Relaxed structures: LaGa0.5Sc0.5O3/BiGa0.5Sc0.5O3 on BiGa0.5Sc0.5O3(001)

Each layer is strained to the substrate's lattice, and an alloy is one ordered cell. In a superlattice, the layers' middles were held while the interfaces relaxed.

Bulk LaGa0.5Sc0.5O3, strained in its (001) plane, started from a⁻a⁻c⁺ tilts (LaGa0.5Sc0.5O3), relaxed in r2SCAN:
{"group": "P2_1/c", "cell": {"a": 5.591, "b": 5.591, "c": 9.725, "beta": 124.79}, "sites": [["Ga", "2d", 0.5, 0, 0.5], ["La", "4e", 0.2593, 0.032, 0.7511], ["O", "4e", 0.1732, 0.0176, 0.2554], ["O", "4e", 0.2654, 0.7083, 0.0442], ["O", "4e", 0.3367, 0.2187, 0.0439], ["Sc", "2a", 0, 0, 0]]}

Bulk LaGa0.5Sc0.5O3, strained in its (001) plane, started from a⁻a⁻c⁻ tilts (LaGa0.5Sc0.5O3), relaxed in r2SCAN:
{"group": "P-1", "cell": {"a": 5.586, "b": 5.591, "c": 5.591, "alpha": 90.0, "beta": 119.5, "gamma": 119.92}, "sites": [["Ga", "1a", 0, 0, 0], ["La", "2i", 0.4901, 0.7417, 0.2388], ["O", "2i", 0.0087, 0.711, 0.8101], ["O", "2i", 0.0885, 0.8454, 0.3337], ["O", "2i", 0.4888, 0.2949, 0.1976], ["Sc", "1g", 0, 0.5, 0.5]]}

A superlattice of the two layers (11 Bi, 12 Ga, 13 La, 72 O and 12 Sc atoms), relaxed in r2SCAN:
120
Lattice="5.591 0 0 0 5.591 0 0.085 0 47.6495" pbc="T T T"
Sc 2.776 2.779 0.01
Ga 0.018 5.579 -0.001
O 4.53 3.926 0.344
O 3.983 1.091 0.366
O 0.547 0.119 1.93
Bi 5.53 2.596 1.929
O 2.234 2.941 2.042
Bi 2.819 5.357 2.004
O 4.435 3.882 3.518
O 3.825 1.127 3.587
Sc 5.587 0.007 3.94
Ga 2.785 2.789 3.948
O 1.769 4.473 4.29
O 1.155 1.698 4.371
Bi 2.743 0.217 5.873
O 3.337 2.666 5.866
Bi 0.021 3.02 5.964
O 5.022 5.451 5.967
O 1.013 1.669 7.542
O 1.613 4.492 7.467
Ga 5.572 0 7.889
Sc 2.777 2.796 7.889
O 4.541 3.922 8.236
O 3.94 1.099 8.311
O 0.53 0.136 9.811
Bi 5.53 2.574 9.815
O 2.219 2.931 9.912
Bi 2.81 5.369 9.908
O 4.399 3.895 11.411
O 3.799 1.126 11.487
Sc 5.563 0 11.834
Ga 2.767 2.796 11.834
O 1.736 4.465 12.181
O 1.136 1.696 12.256
Bi 2.725 0.222 13.759
O 3.316 2.66 13.755
Bi 5.596 3.017 13.853
O 5.005 5.455 13.857
O 0.984 1.674 15.436
O 1.594 4.491 15.353
Sc 2.759 2.8 15.78
Ga 5.556 5.583 15.776
O 4.527 3.915 16.123
O 3.915 1.087 16.202
O 0.513 0.156 17.696
Bi 5.526 2.552 17.704
O 2.2 2.891 17.792
Bi 2.805 5.386 17.797
O 4.349 3.896 19.321
O 3.775 1.113 19.378
Ga 2.741 2.792 19.716
Sc 5.544 5.56 19.728
O 1.646 4.401 20.071
O 1.124 1.673 20.165
O 3.294 2.674 21.647
La 2.708 0.193 21.721
Bi 5.611 2.971 21.719
O 5.088 5.481 21.749
O 1.072 1.623 23.313
O 1.547 4.467 23.39
Ga 5.538 0.002 23.689
Sc 2.769 2.814 23.695
O 3.963 1.155 24.055
O 4.387 4.033 24.075
O 0.427 0.129 25.641
La 5.518 2.619 25.678
O 2.31 2.878 25.73
La 2.809 5.413 25.715
O 3.939 1.228 27.348
O 4.334 3.965 27.333
Sc 5.572 0.005 27.687
Ga 2.779 2.795 27.687
O 1.225 1.629 28.045
O 1.62 4.369 28.028
O 3.246 2.703 29.64
La 2.742 0.179 29.674
La 5.627 2.975 29.69
O 5.124 5.492 29.725
O 1.158 1.573 31.327
O 1.558 4.426 31.324
Ga 5.592 0 31.678
Sc 2.797 2.796 31.678
O 4.035 1.165 32.031
O 4.435 4.018 32.028
O 0.471 0.098 33.631
La 5.557 2.617 33.665
O 2.348 2.894 33.717
La 2.853 5.412 33.683
O 3.974 1.223 35.32
O 4.374 3.96 35.317
Sc 5.613 0 35.671
Ga 2.818 2.796 35.671
O 1.261 1.631 36.024
O 1.661 4.368 36.021
O 3.288 2.697 37.624
La 2.782 0.179 37.658
La 0.078 2.974 37.676
O 5.164 5.493 37.71
O 1.198 1.574 39.313
O 1.601 4.428 39.31
Ga 5.634 0 39.663
Sc 2.839 2.795 39.663
O 4.076 1.163 40.016
O 4.478 4.017 40.013
O 0.511 0.096 41.615
La 5.601 2.617 41.65
O 2.392 2.892 41.7
La 2.894 5.413 41.669
O 4.025 1.228 43.305
O 4.411 3.963 43.304
Ga 2.86 2.794 43.656
Sc 5.657 5.59 43.655
O 1.311 1.621 43.999
O 1.698 4.36 43.997
La 2.825 0.18 45.633
O 3.329 2.691 45.623
La 0.121 2.977 45.65
O 5.203 5.483 45.703
O 1.222 1.576 47.267
O 1.672 4.426 47.252
